Relaxed point defects in Ca2OSe (Pmmn)

Each is one defect in a periodic cell, named by the atoms that it adds and removes. Nearby atoms may have rearranged, and its site needn't be the most stable one. Unless it was free, the lattice is the bulk crystal's, which may come from another functional.

O in place of one Ca atom (Ca23O13Se12, charge +1, atomic moments summing to 0.7 μB), loosely relaxed in r2SCAN:
48
Lattice="-4.0034 9.2039 0 -4.0034 -4.602 -8.8825 -4.0034 -4.602 8.8825" pbc="T T T"
Se -4.688 -1.592 -7.599
Ca -7.14 1.18 -7.533
O -6.99 1.11 -5.309
Ca -3 -1.32 -5.129
Ca -7.042 3.55 -5.082
Ca -7.028 -1.193 -4.991
O -3.097 -3.493 -4.742
Ca -5.034 1.128 -4.078
Ca -8.903 1.155 -4.095
Ca -5.087 -3.453 -3.919
O -5.064 -1.144 -3.777
O -5.044 3.424 -3.772
O -5.062 -5.812 -3.691
Se -7.066 -3.545 -1.635
Se -7.17 1.127 -1.57
Se -2.949 1.147 -1.629
Ca -4.899 -5.622 -1.473
Se -3.026 -3.424 -1.476
Ca -8.914 -1.326 -1.522
Ca -1.178 -1.254 -1.522
Ca -5.025 -1.135 -1.508
Ca -5.085 3.427 -1.515
Se -10.941 1.041 1.066
Ca -7.024 -3.431 1.325
Se -4.833 -5.271 1.424
Se -9.104 -1.305 1.377
Ca -3.047 1.061 1.388
Ca -7.325 1.183 1.415
Ca -2.926 -3.32 1.451
Se -1.064 -1.21 1.455
Se -5.093 -1.118 1.492
Se -4.951 3.426 1.469
O -9.647 1.771 1.984
O -7.129 -3.49 3.555
O -3.041 1.133 3.642
O -7.072 1.151 3.645
O -6.975 5.773 3.784
Ca -7.092 -1.158 3.865
Ca -7.002 3.468 3.901
Ca -3.018 -1.148 3.975
Ca -5.144 -3.485 4.625
Ca -5.063 1.127 4.747
Ca -9.038 1.142 4.911
O -4.978 -5.712 5.128
O -5.058 -1.204 5.111
O -5.034 3.452 5.14
Ca -5.197 -1.058 7.314
Se -7.053 1.173 7.281

O in place of one Ca atom (Ca23O13Se12, charge -3, atomic moments summing to 0.7 μB), loosely relaxed in r2SCAN:
48
Lattice="-4.0034 9.2039 0 -4.0034 -4.602 -8.8825 -4.0034 -4.602 8.8825" pbc="T T T"
Ca -7.04 1.208 -7.54
Se -5.033 -1.077 -7.322
O -7.203 1.163 -5.354
O -7.054 5.57 -5.305
Ca -7.167 -1.091 -5.068
Ca -6.894 3.363 -4.89
Ca -4.229 0.268 -4.118
Ca -4.846 -3.274 -4.043
Ca -8.989 1.202 -3.954
O -5.012 3.707 -3.753
O -4.987 -5.698 -3.726
O -5.646 -1.234 -3.576
O -3.125 -1.796 -2.771
Ca -1.213 -1.139 -1.595
Se -7.04 1.164 -1.559
Se -2.996 1.283 -1.593
Ca -5.014 3.405 -1.612
Se -7.034 -7.98 -1.526
Ca -5.052 -5.77 -1.464
Se -7.043 -3.508 -1.512
Ca -5.025 -1.28 -1.474
Ca -9.052 -1.133 -1.497
Se -7.045 5.489 -1.382
Ca -6.953 -3.519 1.446
Se -1.036 -1.088 1.397
Ca -7.017 1.151 1.38
Ca -2.999 1.184 1.393
Se -5.009 3.441 1.391
Ca -7.021 -7.924 1.467
Ca -2.97 -3.395 1.454
Se -8.992 -1.149 1.475
Se -4.976 -1.104 1.477
Se -8.957 3.46 1.523
O -6.8 -3.247 3.578
O -6.973 1.2 3.619
O -3.04 1.173 3.621
O -6.912 5.838 3.664
Ca -6.925 3.474 3.836
Ca -7.096 -1.063 4.026
Ca -2.932 -1.059 3.963
Ca -4.913 -3.435 4.785
Ca -9.283 1.476 4.806
Ca -5.015 1.173 4.881
O -5.047 3.478 5.14
O -4.961 -1.095 5.153
O -8.604 3.609 5.203
Se -7.026 1.167 7.297
Ca -5.012 -1.1 7.41

Se in place of one Ca atom (Ca23O12Se13, charge +2), loosely relaxed in r2SCAN:
48
Lattice="-4.0034 9.2039 0 -4.0034 -4.602 -8.8825 -4.0034 -4.602 8.8825" pbc="T T T"
Ca -6.986 1.194 -7.457
Se -5.049 -1.147 -7.388
O -6.969 1.15 -5.163
O -6.982 -3.423 -5.142
O -3.004 -3.137 -5.063
Ca -7.087 -1.136 -5.03
Se -3 -1.295 -4.906
Ca -6.992 3.411 -4.914
Ca -9.019 1.153 -3.974
Ca -4.941 1.167 -3.981
Ca -5.073 -3.504 -3.89
O -4.415 -1.201 -3.818
O -8.98 3.458 -3.72
O -5.007 3.456 -3.723
Se -7.053 -8.109 -1.588
Se -6.956 -3.406 -1.554
Se -6.946 1.061 -1.595
Ca -8.994 -1.146 -1.464
Se -3.004 1.146 -1.499
Se -6.991 5.726 -1.499
Ca -8.981 3.419 -1.447
Ca -5 3.418 -1.43
Ca -4.91 -1.16 -1.287
Ca -1.101 -1.131 -1.289
Ca -7.006 -7.963 1.345
Ca -3.015 -3.447 1.445
Ca -7.006 1.121 1.424
Ca -7.012 -3.545 1.472
Ca -3.004 1.154 1.451
Se -8.964 3.41 1.483
Se -5.004 3.471 1.54
Se -4.991 -1.168 1.567
Se -9.044 -1.086 1.558
Se -0.978 -1.09 1.591
O -3.045 -3.475 3.72
O -7.007 -3.449 3.735
O -7.027 1.18 3.725
Ca -6.928 3.454 3.849
Ca -6.998 -1.13 3.917
Ca -3.023 -1.16 3.969
Ca -5.062 -3.426 4.9
Ca -5.003 1.154 4.929
Ca -8.939 1.099 4.989
O -5.589 -5.802 5.064
O -5.004 3.459 5.116
O -5.027 -1.149 5.166
Se -7.064 1.245 7.312
Ca -5.025 -1.141 7.422

Se in place of one Ca atom (Ca23O12Se13, charge -2), relaxed in r2SCAN:
48
Lattice="-4.0034 9.2039 0 -4.0034 -4.602 -8.8825 -4.0034 -4.602 8.8825" pbc="T T T"
Ca -7.04 1.189 -7.436
Se -5.064 -0.853 -7.19
O -6.893 -3.466 -5.175
O -6.993 1.16 -5.172
Ca -2.99 -1.271 -5.074
Ca -6.997 3.553 -5.097
Ca -6.946 -1.166 -4.908
O -3.018 -3.467 -4.849
Ca -8.912 1.149 -3.997
Ca -4.98 1.135 -4.039
Ca -4.96 -3.484 -3.793
O -8.931 -1.203 -3.72
O -4.984 -1.148 -3.662
O -5.013 3.424 -3.707
O -9.019 3.407 -3.629
Se -10.917 0.738 -1.881
Se -7.003 -3.474 -1.524
Se -7.026 1.116 -1.498
Se -3.021 1.18 -1.548
Se -3.031 -3.48 -1.422
Ca -8.932 -1.265 -1.434
Ca -1.051 -1.168 -1.413
Ca -4.969 -1.108 -1.412
Ca -5.096 3.403 -1.442
Ca -5.198 -5.913 -1.325
Se -7.64 -7.282 0.16
Ca -2.65 1.176 1.442
Ca -6.929 -3.414 1.462
Se -8.931 -1.247 1.527
Ca -7.122 1.165 1.481
Se -4.946 3.369 1.549
Ca -6.957 5.715 1.501
Se -4.862 -5.584 1.628
Se -4.954 -1.083 1.569
Se -5.059 7.872 1.566
O -6.973 -3.446 3.718
O -7.021 1.148 3.738
O -6.966 5.738 3.764
Ca -7.024 -1.15 3.965
Ca -2.948 -1.175 3.976
Ca -7.013 3.449 4.053
Ca -4.952 1.134 4.776
Ca -5.027 -3.48 4.876
Ca -9.037 1.135 5.006
O -5.057 -5.773 5.188
O -4.994 -1.149 5.17
Se -7.049 1.143 7.336
Ca -5.143 -1.028 7.424

Se in place of one Ca atom (Ca23O12Se13, charge -4), relaxed in r2SCAN:
48
Lattice="-4.0034 9.2039 0 -4.0034 -4.602 -8.8825 -4.0034 -4.602 8.8825" pbc="T T T"
Se -5.143 -1.114 -7.384
Ca -7.028 1.074 -7.441
Ca -3.015 -1.366 -5.265
O -7.03 1.124 -5.186
Ca -7.002 3.58 -5.179
O -7.01 -3.477 -5.091
Ca -7.008 -1.19 -4.886
O -3.054 -3.488 -4.754
Ca -5.013 1.132 -4.079
Ca -8.919 1.183 -3.966
Ca -4.978 -3.497 -3.737
O -5.033 -1.16 -3.7
O -5.015 3.435 -3.717
O -8.983 -1.152 -3.639
O -8.964 3.429 -3.634
Se -7.046 -3.552 -1.531
Ca -1.069 -1.024 -1.533
Se -6.981 1.132 -1.548
Se -3.09 1.162 -1.501
Ca -5.082 3.42 -1.463
Se -2.997 -3.407 -1.441
Ca -5.043 -1.117 -1.439
Ca -9.259 -0.859 -1.189
Ca -9.177 3.224 -1.199
Se -10.014 1.267 0.773
Ca -6.974 -3.529 1.401
Ca -2.851 -3.267 1.434
Ca -2.916 1.108 1.519
Ca -7.331 1.22 1.484
Se -5.01 3.379 1.527
Se -4.974 8.049 1.461
Se -8.911 -1.634 1.635
Se -5.029 -1.059 1.552
Se -4.762 -5.176 1.728
O -6.805 5.839 3.627
O -7.066 -3.514 3.685
O -7.053 1.184 3.768
Ca -7.058 -1.153 3.911
Ca -6.966 3.515 4.031
Ca -2.972 -1.159 4.136
Ca -5.014 -3.516 4.51
Ca -9.045 1.161 5.021
Ca -5.05 1.163 5
O -5.084 -5.767 5.086
O -5.104 -1.154 5.129
Se -3.23 -3.483 6.734
Ca -5.022 -1.312 7.406
Se -7.056 1.167 7.356

Se in place of one Ca atom (Ca23O12Se13, charge +1, atomic moments summing to 0.7 μB), loosely relaxed in r2SCAN:
48
Lattice="-4.0034 9.2039 0 -4.0034 -4.602 -8.8825 -4.0034 -4.602 8.8825" pbc="T T T"
Ca -7.002 1.2 -7.455
Se -5.082 -1.146 -7.413
O -7.003 1.185 -5.177
O -3.005 -3.166 -4.993
Ca -7.049 -1.132 -5.005
Ca -7.001 3.442 -4.903
Se -3.002 -1.322 -4.628
Ca -4.972 1.147 -3.999
Ca -9.021 1.151 -3.976
Ca -5.12 -3.489 -3.902
O -4.924 -1.192 -3.836
O -8.998 3.456 -3.727
O -5.007 3.451 -3.728
Se -11.016 1.134 -1.566
Se -6.993 1.104 -1.587
Se -3.011 1.114 -1.557
Se -7.01 -3.438 -1.514
Ca -8.989 3.438 -1.453
Ca -5 3.421 -1.452
Se -6.985 5.759 -1.545
Ca -4.983 -1.17 -1.39
Ca -9.001 -1.142 -1.443
Ca -1.025 -1.127 -1.384
Ca -7.009 -7.881 1.421
Ca -2.993 -3.44 1.423
Ca -6.994 1.129 1.421
Ca -3.02 1.149 1.433
Ca -7 -3.624 1.525
Se -5.011 -1.182 1.546
Se -8.931 3.427 1.475
Se -4.999 3.471 1.505
Se -9.044 -1.083 1.563
Se -0.964 -1.062 1.578
O -3.009 -3.46 3.693
O -6.988 1.155 3.705
O -3.016 1.16 3.714
O -7.004 -3.438 3.767
Ca -3.024 -1.163 3.935
Ca -6.988 -1.149 3.919
Ca -6.961 3.45 3.879
Ca -5.026 -3.454 4.876
Ca -5.001 1.153 4.927
Ca -8.897 1.112 4.978
O -5.092 -5.798 5.052
O -5.002 3.459 5.148
O -5.009 -1.158 5.153
Se -7.01 1.195 7.333
Ca -5.017 -1.164 7.409

Se in place of one Ca atom (Ca23O12Se13, charge -1, atomic moments summing to 0.6 μB), loosely relaxed in r2SCAN:
48
Lattice="-4.0034 9.2039 0 -4.0034 -4.602 -8.8825 -4.0034 -4.602 8.8825" pbc="T T T"
Ca -7.055 1.181 -7.445
Se -5.088 -0.983 -7.252
O -6.961 -3.471 -5.16
O -6.991 1.142 -5.189
Ca -6.994 3.564 -5.117
Ca -3.005 -1.255 -5.027
O -3.007 -3.455 -4.862
Ca -6.985 -1.174 -4.898
Ca -5.006 1.143 -4.026
Ca -8.922 1.158 -4.021
Ca -4.978 -3.472 -3.862
O -8.973 -1.18 -3.699
O -4.996 -1.145 -3.681
O -9.001 3.419 -3.675
O -5.013 3.422 -3.701
Se -10.954 0.812 -1.809
Se -6.989 -3.455 -1.54
Se -7.03 1.131 -1.513
Se -2.956 1.176 -1.504
Ca -5.023 -5.767 -1.407
Ca -8.93 -1.257 -1.423
Ca -1.064 -1.214 -1.407
Ca -4.975 -1.119 -1.427
Ca -5.036 3.393 -1.436
Se -7.012 5.716 -1.444
Se -7.211 -7.211 0.282
Ca -6.97 -3.42 1.453
Se -8.96 -1.247 1.523
Ca -7.11 1.122 1.474
Ca -2.87 1.12 1.472
Ca -6.972 5.752 1.491
Se -4.907 -5.639 1.61
Se -4.984 -1.115 1.562
Se -5.006 3.389 1.559
Se -5.059 7.936 1.552
O -7.001 -3.463 3.709
O -7.026 1.137 3.73
O -7.002 5.724 3.765
Ca -7.03 -1.159 3.971
Ca -2.972 -1.178 3.994
Ca -7.009 3.437 4.035
Ca -4.989 1.13 4.839
Ca -5.059 -3.481 4.884
Ca -9.031 1.128 4.997
O -5.03 -5.767 5.201
O -5 -1.16 5.183
Se -7.032 1.132 7.332
Ca -5.063 -1.054 7.434

Se in place of one Ca atom (Ca23O12Se13, charge -3, atomic moments summing to 0.7 μB), relaxed in r2SCAN:
48
Lattice="-4.0034 9.2039 0 -4.0034 -4.602 -8.8825 -4.0034 -4.602 8.8825" pbc="T T T"
Ca -7.051 1.14 -7.45
Se -5.196 -1.01 -7.345
Ca -3.061 -1.321 -5.192
O -7.029 1.152 -5.182
O -6.997 -3.474 -5.13
Ca -7.017 3.551 -5.125
Ca -6.999 -1.176 -4.937
O -3.047 -3.486 -4.821
Ca -5.029 1.134 -4.033
Ca -8.933 1.164 -3.967
Ca -5.002 -3.473 -3.821
O -8.932 -1.207 -3.679
O -5.031 -1.158 -3.694
O -8.987 3.431 -3.652
O -5.022 3.421 -3.701
Se -7.019 -3.495 -1.526
Ca -1.075 -1.139 -1.49
Se -6.992 1.122 -1.515
Se -3.024 1.142 -1.508
Ca -9.091 -1.102 -1.38
Ca -5.015 -1.124 -1.426
Ca -4.993 3.401 -1.439
Se -7.019 5.731 -1.433
Ca -8.997 3.41 -1.331
Se -10.274 1.762 0.578
Ca -7.026 -3.461 1.436
Ca -2.931 1.134 1.483
Ca -7.444 1.241 1.48
Se -5.046 3.384 1.539
Ca -6.866 5.862 1.469
Se -5.011 8.032 1.49
Se -8.944 -1.397 1.565
Se -5.023 -1.086 1.566
Se -4.817 -5.245 1.798
O -7.085 -3.462 3.7
O -7.086 1.169 3.748
O -6.866 5.805 3.689
Ca -7.044 -1.151 3.957
Ca -2.965 -1.166 4.029
Ca -6.997 3.487 4.115
Ca -5.048 -3.528 4.649
Ca -5.025 1.11 4.93
Ca -9.07 1.137 5.029
O -5.139 -5.799 5.126
O -5.016 -1.202 5.181
Se -7.124 5.439 6.815
Se -7.019 1.125 7.336
Ca -4.818 -1.393 7.48

Ca in place of one O atom (Ca25O11Se12, charge +2), relaxed in r2SCAN:
48
Lattice="-4.0034 9.2039 0 -4.0034 -4.602 -8.8825 -4.0034 -4.602 8.8825" pbc="T T T"
Ca -6.986 1.055 -7.546
Se -5.002 -1.128 -7.389
Ca -6.973 3.433 -5.603
O -6.991 1.254 -5.207
Ca -7.016 -1.095 -4.953
Ca -3.006 -1.117 -4.88
Ca -9.032 1.194 -4.025
Ca -4.978 1.174 -3.995
Ca -5.16 -3.383 -3.921
O -5.033 -1.104 -3.72
O -5.055 -5.712 -3.618
O -4.968 3.48 -3.645
Ca -7.009 3.637 -2.901
Se -7.044 -8.048 -1.623
Se -2.947 1.129 -1.56
Se -7.065 -3.369 -1.54
Se -3.028 -3.304 -1.469
Ca -9.012 -1.093 -1.513
Ca -0.984 -1.115 -1.487
Se -6.999 1.233 -1.518
Ca -5.024 -1.079 -1.438
Ca -5.433 -5.717 -1.278
Ca -4.579 3.411 -1.289
Ca -7.044 -7.913 1.234
Ca -7.008 -3.414 1.439
Ca -3.029 -3.424 1.44
Se -8.952 -1.091 1.405
Se -1.035 -1.121 1.433
Ca -6.997 1.209 1.432
Ca -2.997 1.157 1.439
Se -5.011 -1.112 1.524
Se -4.992 3.49 1.546
Se -5.039 -5.733 1.566
O -7.019 -3.43 3.693
O -3 -3.407 3.684
O -6.975 1.186 3.68
O -3.022 1.191 3.687
Ca -6.961 -1.123 3.912
Ca -3.039 -1.118 3.922
Ca -6.991 3.5 3.933
Ca -5.004 -3.428 4.866
Ca -8.855 1.207 4.931
Ca -5.001 1.199 4.876
O -4.988 -5.73 5.141
O -5.004 -1.119 5.136
O -4.995 3.514 5.128
Se -6.964 1.192 7.31
Ca -5.006 -1.115 7.371

Ca in place of one O atom (Ca25O11Se12, charge +4), loosely relaxed in r2SCAN:
48
Lattice="-4.0034 9.2039 0 -4.0034 -4.602 -8.8825 -4.0034 -4.602 8.8825" pbc="T T T"
Ca -6.942 1.07 -7.531
Se -4.937 -1.225 -7.359
Ca -6.993 3.368 -5.399
O -7.016 -3.419 -5.182
O -6.979 1.226 -5.23
Ca -7.02 -1.101 -4.989
Ca -3.019 -1.01 -4.879
Ca -9.028 1.172 -4.059
Ca -5.006 1.171 -3.969
Ca -5.31 -3.359 -3.758
O -5.02 -1.123 -3.737
O -5.174 3.547 -3.705
O -8.848 3.56 -3.697
Ca -7.008 3.511 -2.569
Se -7.031 -8.027 -1.761
Se -3.015 -3.199 -1.633
Se -2.947 1.145 -1.598
Se -7.087 -3.386 -1.506
Ca -9.012 -1.112 -1.528
Ca -0.985 -1.047 -1.502
Se -7.016 1.089 -1.481
Ca -5.015 -1.044 -1.412
Ca -5.516 -5.72 -1.252
Ca -4.486 3.419 -1.24
Ca -7.045 -8.019 0.996
Ca -7.033 -3.391 1.44
Ca -3.005 -3.404 1.387
Ca -6.987 1.19 1.444
Ca -3.004 1.157 1.437
Se -5.006 -1.141 1.527
Se -9.036 -1.024 1.475
Se -0.968 -1.044 1.47
Se -5.001 3.51 1.515
Se -5.09 -5.819 1.577
O -2.978 -3.398 3.621
O -7.053 -3.414 3.697
O -6.986 1.182 3.704
Ca -6.973 -1.116 3.89
Ca -3.031 -1.118 3.877
Ca -6.982 3.51 3.886
Ca -4.983 -3.407 4.799
Ca -5.002 1.198 4.865
O -5.006 -5.743 5.107
O -5.003 -1.117 5.111
Ca -8.716 1.226 5.086
O -4.995 3.51 5.109
Ca -5.016 -1.129 7.344
Se -6.947 1.196 7.338

Ca in place of one O atom (Ca25O11Se12, charge +3, atomic moments summing to 0.2 μB), relaxed in r2SCAN:
48
Lattice="-4.0034 9.2039 0 -4.0034 -4.602 -8.8825 -4.0034 -4.602 8.8825" pbc="T T T"
Ca -6.966 1.079 -7.532
Se -4.977 -1.163 -7.382
Ca -6.981 3.424 -5.476
O -7.012 -3.412 -5.188
O -6.985 1.253 -5.21
Ca -7.017 -1.095 -4.964
Ca -3.008 -1.067 -4.905
Ca -9.036 1.181 -4.047
Ca -4.982 1.168 -3.988
Ca -5.202 -3.373 -3.866
O -5.015 -1.115 -3.735
O -8.944 3.518 -3.663
O -5.076 3.507 -3.675
Ca -7.007 3.512 -2.703
Se -7.04 -8.039 -1.685
Se -2.95 1.144 -1.577
Se -7.072 -3.369 -1.542
Se -3.017 -3.278 -1.543
Ca -9.021 -1.103 -1.519
Ca -0.987 -1.08 -1.493
Se -7.003 1.123 -1.483
Ca -5.008 -1.073 -1.432
Ca -5.49 -5.71 -1.277
Ca -4.525 3.425 -1.265
Ca -7.044 -7.963 1.138
Ca -7.019 -3.393 1.433
Ca -3.019 -3.414 1.413
Se -8.998 -1.058 1.441
Ca -6.992 1.199 1.442
Ca -3.002 1.159 1.437
Se -5.009 -1.121 1.525
Se -0.995 -1.077 1.46
Se -4.992 3.499 1.535
Se -5.058 -5.767 1.559
O -7.031 -3.422 3.689
O -2.994 -3.401 3.654
O -6.992 1.185 3.696
Ca -6.971 -1.118 3.904
Ca -3.034 -1.116 3.903
Ca -6.992 3.505 3.913
Ca -4.996 -3.416 4.839
Ca -5.002 1.201 4.866
Ca -8.817 1.217 4.992
O -5.004 -5.734 5.124
O -5.005 -1.115 5.122
O -4.998 3.512 5.119
Se -6.962 1.199 7.314
Ca -5.011 -1.118 7.356

Ca in place of one Se atom (Ca25O12Se11, charge +2), relaxed in r2SCAN:
48
Lattice="-4.0034 9.2039 0 -4.0034 -4.602 -8.8825 -4.0034 -4.602 8.8825" pbc="T T T"
Ca -7.038 1.178 -7.413
Se -5.043 -1.123 -7.3
O -7.044 1.178 -5.142
O -3.142 -3.435 -4.962
Ca -7.058 -1.125 -4.92
Ca -3.156 -1.11 -4.864
Ca -7.155 3.448 -4.888
Ca -5.225 -3.446 -3.886
Ca -9.035 1.152 -3.905
Ca -5.092 1.201 -3.938
O -5.085 -1.119 -3.655
O -5.066 -5.74 -3.632
O -8.995 -1.148 -3.626
O -5.133 3.766 -3.64
Ca -5.998 5.745 -2.773
Se -2.968 1.111 -1.526
Se -10.996 1.156 -1.512
Se -6.975 1.185 -1.544
Se -7.022 -3.458 -1.432
Ca -8.973 -1.131 -1.374
Ca -5.029 -1.147 -1.391
Ca -9.019 3.431 -1.365
Ca -0.858 -0.98 -1.332
Ca -4.834 3.277 -1.336
Ca -6.725 1.136 1.337
Ca -7.238 -8.02 1.4
Ca -7.028 -3.418 1.524
Ca -3.026 1.125 1.493
Ca -7.018 5.685 1.463
Se -4.987 -1.234 1.568
Se -1.037 -1.143 1.582
Se -9.029 -1.013 1.636
Se -4.98 3.48 1.558
Se -9.052 3.328 1.651
O -6.762 1.141 3.599
Ca -8.929 1.162 3.603
O -3.066 1.139 3.734
O -7.063 -3.415 3.792
O -7.037 5.685 3.753
Ca -3.05 -1.203 3.975
Ca -6.97 -1.126 4.112
Ca -6.951 3.411 4.111
Ca -5.04 -3.504 4.922
Ca -4.96 1.137 5.017
O -4.996 -1.206 5.235
O -9.137 3.142 5.247
Se -7.1 1.161 7.388
Ca -4.986 -1.155 7.491

Ca in place of one Se atom (Ca25O12Se11, charge +4), relaxed in r2SCAN:
48
Lattice="-4.0034 9.2039 0 -4.0034 -4.602 -8.8825 -4.0034 -4.602 8.8825" pbc="T T T"
Ca -6.994 1.105 -7.519
Se -5.005 -1.192 -7.328
Ca -7.059 3.428 -5.309
O -7.034 1.199 -5.229
Ca -7.085 -1.09 -5.02
Ca -3.038 -1.123 -4.767
O -7.049 5.688 -4.71
Ca -5.264 -3.335 -4.074
Ca -5.056 1.223 -4.048
Ca -8.94 1.225 -3.892
O -5.1 -1.096 -3.67
O -8.945 -1.086 -3.648
O -5.158 3.571 -3.573
O -8.86 3.589 -3.502
Ca -6.978 4.381 -2.663
Se -2.928 0.953 -1.579
Se -6.894 -3.432 -1.504
Se -11.049 1.084 -1.512
Se -7.007 1.48 -1.519
Ca -9.005 -1.108 -1.407
Ca -5.261 -0.893 -1.449
Ca -4.487 3.191 -1.364
Ca -4.835 8.117 -1.447
Ca -5.443 -5.952 -1.22
Ca -7.055 -7.977 1.449
Ca -3.038 1.092 1.417
Ca -6.927 1.235 1.417
Se -5.041 3.558 1.424
Ca -7.018 -3.468 1.492
Se -4.98 -1.219 1.462
Se -1.034 -1.148 1.501
Ca -3.012 -3.43 1.629
Se -8.988 -1.038 1.567
Se -9.015 3.436 1.648
O -6.817 1.181 3.641
O -7.026 -3.423 3.746
O -3.119 1.162 3.65
O -6.95 5.794 3.802
Ca -6.879 -1.139 3.893
Ca -3.041 -1.133 4
Ca -6.896 3.502 4.029
Ca -8.786 1.206 4.621
Ca -5.006 -3.476 4.907
Ca -4.978 1.18 4.983
O -4.986 -1.159 5.203
O -8.979 3.398 5.211
Se -7.08 1.131 7.292
Ca -4.986 -1.183 7.443

Ca in place of one Se atom (Ca25O12Se11, charge -2, atomic moments summing to 0.7 μB), relaxed in r2SCAN:
48
Lattice="-4.0034 9.2039 0 -4.0034 -4.602 -8.8825 -4.0034 -4.602 8.8825" pbc="T T T"
Ca -7.108 1.156 -7.524
Se -5.028 -1.138 -7.34
O -7.059 1.203 -5.195
Ca -7.051 3.473 -5.101
O -3.06 -3.44 -4.994
Ca -7.072 -1.082 -4.992
Ca -3.026 -1.12 -4.638
Ca -5.202 -3.355 -4.031
Ca -5.098 1.227 -3.922
Ca -8.969 1.236 -3.841
O -8.975 -1.088 -3.692
O -5.157 -1.055 -3.736
O -8.857 3.594 -3.571
O -5.194 3.623 -3.588
Ca -6.938 4.928 -2.411
Se -2.969 1.132 -1.578
Se -7.066 -3.454 -1.485
Se -11.033 1.112 -1.477
Se -6.993 1.126 -1.5
Ca -5.014 7.936 -1.467
Ca -5.029 -1.196 -1.437
Ca -8.998 -1.143 -1.413
Ca -4.744 3.35 -1.267
Ca -5.214 -5.841 -1.208
Ca -6.994 5.696 1.247
Ca -3.022 1.138 1.406
Ca -6.954 1.157 1.406
Ca -7.065 -7.968 1.502
Ca -7.001 -3.5 1.508
Se -5.019 -1.176 1.571
Se -9.007 -1.112 1.585
Se -1.002 -1.045 1.557
Se -4.959 3.382 1.594
Se -9.057 3.355 1.72
O -6.861 1.155 3.664
O -3.076 1.166 3.68
O -6.91 5.798 3.695
O -7.038 -3.416 3.797
Ca -2.996 -1.151 3.887
Ca -6.878 3.525 3.912
Ca -6.954 -1.141 4.003
Ca -8.849 1.273 4.636
Ca -4.928 -3.451 4.912
Ca -4.972 1.175 4.983
O -4.946 -1.153 5.147
O -8.851 3.509 5.118
Se -6.945 1.122 7.276
Ca -4.969 -1.151 7.438

Ca in place of one Se atom (Ca25O12Se11, charge +3, atomic moments summing to 0.2 μB), relaxed in r2SCAN:
48
Lattice="-4.0034 9.2039 0 -4.0034 -4.602 -8.8825 -4.0034 -4.602 8.8825" pbc="T T T"
Ca -7.032 1.179 -7.416
Se -5.046 -1.133 -7.298
O -7.045 1.174 -5.148
O -3.126 -3.437 -4.926
Ca -7.064 -1.126 -4.932
Ca -3.152 -1.103 -4.869
Ca -7.154 3.441 -4.894
Ca -5.093 1.202 -3.968
Ca -5.239 -3.44 -3.925
Ca -9.025 1.149 -3.912
O -5.051 -5.724 -3.61
O -8.986 -1.148 -3.616
O -5.074 -1.129 -3.644
O -5.136 3.759 -3.626
Ca -5.941 5.736 -2.807
Se -2.956 1.06 -1.524
Se -10.995 1.158 -1.515
Se -6.977 1.235 -1.548
Ca -5.091 -5.834 -1.361
Se -6.969 -3.451 -1.436
Ca -8.963 -1.126 -1.37
Ca -5.114 -1.064 -1.4
Ca -4.761 3.227 -1.353
Ca -4.812 8.244 -1.327
Ca -6.705 1.156 1.34
Ca -7.257 -8.027 1.392
Ca -7.03 -3.417 1.524
Se -4.975 -1.249 1.538
Ca -3.024 1.11 1.49
Se -4.99 3.51 1.516
Se -1.054 -1.169 1.574
Se -9.031 -1.013 1.628
Se -9.046 3.349 1.639
Ca -7.029 5.671 1.565
Ca -8.932 1.165 3.528
O -6.767 1.149 3.6
O -3.081 1.134 3.724
O -7.065 -3.409 3.789
O -7.043 5.681 3.79
Ca -3.056 -1.199 4.002
Ca -6.973 -1.118 4.104
Ca -6.968 3.4 4.17
Ca -5.058 -3.495 4.932
Ca -4.962 1.139 5.018
O -5.008 -1.199 5.245
O -9.149 3.136 5.273
Se -7.115 1.158 7.383
Ca -4.985 -1.148 7.495

Ca in place of one Se atom (Ca25O12Se11, charge +1, atomic moments summing to 0.3 μB), loosely relaxed in r2SCAN:
48
Lattice="-4.0034 9.2039 0 -4.0034 -4.602 -8.8825 -4.0034 -4.602 8.8825" pbc="T T T"
Ca -7.039 1.182 -7.414
Se -5.034 -1.122 -7.3
O -7.053 1.184 -5.14
O -3.154 -3.435 -4.953
Ca -7.061 -1.122 -4.916
Ca -7.158 3.456 -4.872
Ca -3.147 -1.116 -4.826
Ca -5.23 -3.443 -3.868
Ca -9.047 1.15 -3.9
Ca -5.095 1.206 -3.941
O -5.104 -1.1 -3.679
O -5.127 3.763 -3.658
O -5.085 -5.749 -3.649
O -9.007 -1.151 -3.635
Ca -6.068 5.738 -2.684
Se -6.98 1.109 -1.544
Se -10.996 1.16 -1.506
Se -2.961 1.181 -1.543
Se -7.03 -3.45 -1.426
Ca -8.99 -1.141 -1.375
Ca -4.953 -1.146 -1.403
Ca -0.897 -0.976 -1.357
Ca -8.96 3.436 -1.372
Ca -4.897 3.266 -1.329
Ca -6.745 1.12 1.339
Ca -7.222 -8.018 1.402
Ca -7.01 5.683 1.392
Ca -7.021 -3.423 1.522
Ca -3.019 1.136 1.483
Se -4.986 -1.23 1.571
Se -1.026 -1.13 1.58
Se -9.03 -1.007 1.648
Se -4.97 3.465 1.58
Se -9.052 3.316 1.659
O -6.764 1.134 3.602
O -3.063 1.142 3.732
Ca -8.933 1.166 3.687
O -7.03 5.687 3.721
O -7.054 -3.417 3.791
Ca -3.043 -1.203 3.948
Ca -6.972 -1.128 4.129
Ca -6.947 3.413 4.079
Ca -5.019 -3.501 4.914
Ca -4.957 1.137 5.019
O -4.98 -1.203 5.221
O -9.1 3.147 5.215
Se -7.106 1.152 7.401
Ca -4.979 -1.151 7.486
